Relaxed surfaces of TaMo5Te8H (P-1)

Miller indices refer to the conventional cell with roughly a = 14.4 Å, b = 7.2 Å, c = 7.3 Å, alpha = 92.8°, beta = 92.0°, gamma = 92.7°. A slab's termination, or an adsorbate's site, needn't be the most stable one. Unless it was free, the lattice is the bulk crystal's, which may come from another functional.

A (001) slab with C added as an adsorbate (CH4Mo20Ta4Te32), relaxed in r2SCAN with the first 30 atoms held:
61
Lattice="7.1644 0 0 0.8289 14.4102 0 0 0 27.6603" pbc="T T F"
Te 3.108 5.585 6.202
Te 3.529 12.672 6.188
Te 1.605 2.123 6.844
Te 2.053 9.247 6.912
Ta 3.814 0.583 7.053
Te 6.636 6.365 7.223
Mo 4.31 7.795 7.205
Te 7.073 13.606 7.193
Te 5.307 2.779 7.964
Te 5.716 9.986 8.035
Mo 2.427 14.15 8.346
Mo 2.055 6.912 8.403
Mo 4.381 5.426 8.633
Mo 4.779 12.618 8.671
H 3.453 0.069 8.992
H 3.864 7.276 9.018
Mo 2.934 1.948 9.259
Mo 3.33 9.138 9.334
Mo 5.318 0.442 9.529
Mo 5.694 7.655 9.564
Te 2.007 4.583 9.849
Te 2.405 11.814 9.832
Te 0.665 0.964 10.679
Te 1.102 8.215 10.711
Mo 3.434 6.771 10.846
Te 5.752 5.312 10.989
Te 6.197 12.49 11.008
Ta 3.901 13.992 10.984
Te 4.296 1.988 11.654
Te 4.683 9.123 11.708
Te 2.903 5.804 13.482
Te 3.185 12.932 13.514
Ta 3.619 0.921 14.22
Te 1.367 2.479 14.164
Te 1.827 9.613 14.164
Mo 4.131 8.164 14.338
Te 6.465 6.741 14.488
Te 6.828 13.914 14.55
Te 5.105 3.12 15.301
Te 5.529 10.359 15.313
Mo 1.388 0.079 15.63
Mo 1.876 7.27 15.625
Mo 4.242 5.803 15.873
Mo 4.523 12.972 15.921
H 3.231 0.444 16.175
H 3.699 7.663 16.164
Mo 2.711 2.287 16.53
Mo 3.139 9.499 16.554
Mo 5.113 0.843 16.835
Mo 5.482 8.048 16.808
Te 2.095 12.112 17.148
Te 1.848 4.957 17.156
Te 0.43 1.555 17.956
Mo 3.24 7.153 17.982
Te 0.912 8.553 17.97
Ta 3.455 14.31 18.065
Te 5.494 5.697 18.311
Te 5.821 12.664 18.414
C 4.544 0.316 18.66
Te 4.431 9.371 19.007
Te 4.017 2.328 19.08

A (001) slab with C added as an adsorbate (CH4Mo20Ta4Te32), relaxed in r2SCAN with the first 30 atoms held:
61
Lattice="7.1644 0 0 0.8289 14.4102 0 0 0 27.6603" pbc="T T F"
Te 3.108 5.585 6.202
Te 3.529 12.672 6.188
Te 1.605 2.123 6.844
Te 2.053 9.247 6.912
Ta 3.814 0.583 7.053
Te 6.636 6.365 7.223
Mo 4.31 7.795 7.205
Te 7.073 13.606 7.193
Te 5.307 2.779 7.964
Te 5.716 9.986 8.035
Mo 2.427 14.15 8.346
Mo 2.055 6.912 8.403
Mo 4.381 5.426 8.633
Mo 4.779 12.618 8.671
H 3.453 0.069 8.992
H 3.864 7.276 9.018
Mo 2.934 1.948 9.259
Mo 3.33 9.138 9.334
Mo 5.318 0.442 9.529
Mo 5.694 7.655 9.564
Te 2.007 4.583 9.849
Te 2.405 11.814 9.832
Te 0.665 0.964 10.679
Te 1.102 8.215 10.711
Mo 3.434 6.771 10.846
Te 5.752 5.312 10.989
Te 6.197 12.49 11.008
Ta 3.901 13.992 10.984
Te 4.296 1.988 11.654
Te 4.683 9.123 11.708
Te 2.764 5.786 13.452
Te 3.233 12.922 13.516
Te 1.325 2.416 14.142
Te 1.75 9.565 14.125
Ta 3.618 0.92 14.192
Mo 4.058 8.131 14.334
Te 6.368 6.646 14.5
Te 6.84 13.946 14.496
Te 5.058 3.111 15.309
Te 5.491 10.326 15.275
Mo 1.358 0.066 15.639
Mo 1.776 7.249 15.553
Mo 4.113 5.757 15.817
Mo 4.597 12.963 15.917
H 3.626 7.627 16.147
H 3.222 0.433 16.167
Mo 2.687 2.281 16.527
Mo 3.099 9.477 16.478
Mo 5.52 8.034 16.729
Mo 5.049 0.795 16.832
Te 1.677 4.917 17.072
Te 2.199 12.109 17.173
Te 0.848 8.646 17.881
Te 0.421 1.303 17.985
Mo 3.049 7.065 17.966
Ta 3.66 14.309 18.086
Te 5.906 12.815 18.345
Te 5.316 5.427 18.414
C 4.93 7.485 18.54
Te 3.951 2.205 19.026
Te 4.354 9.447 19.055
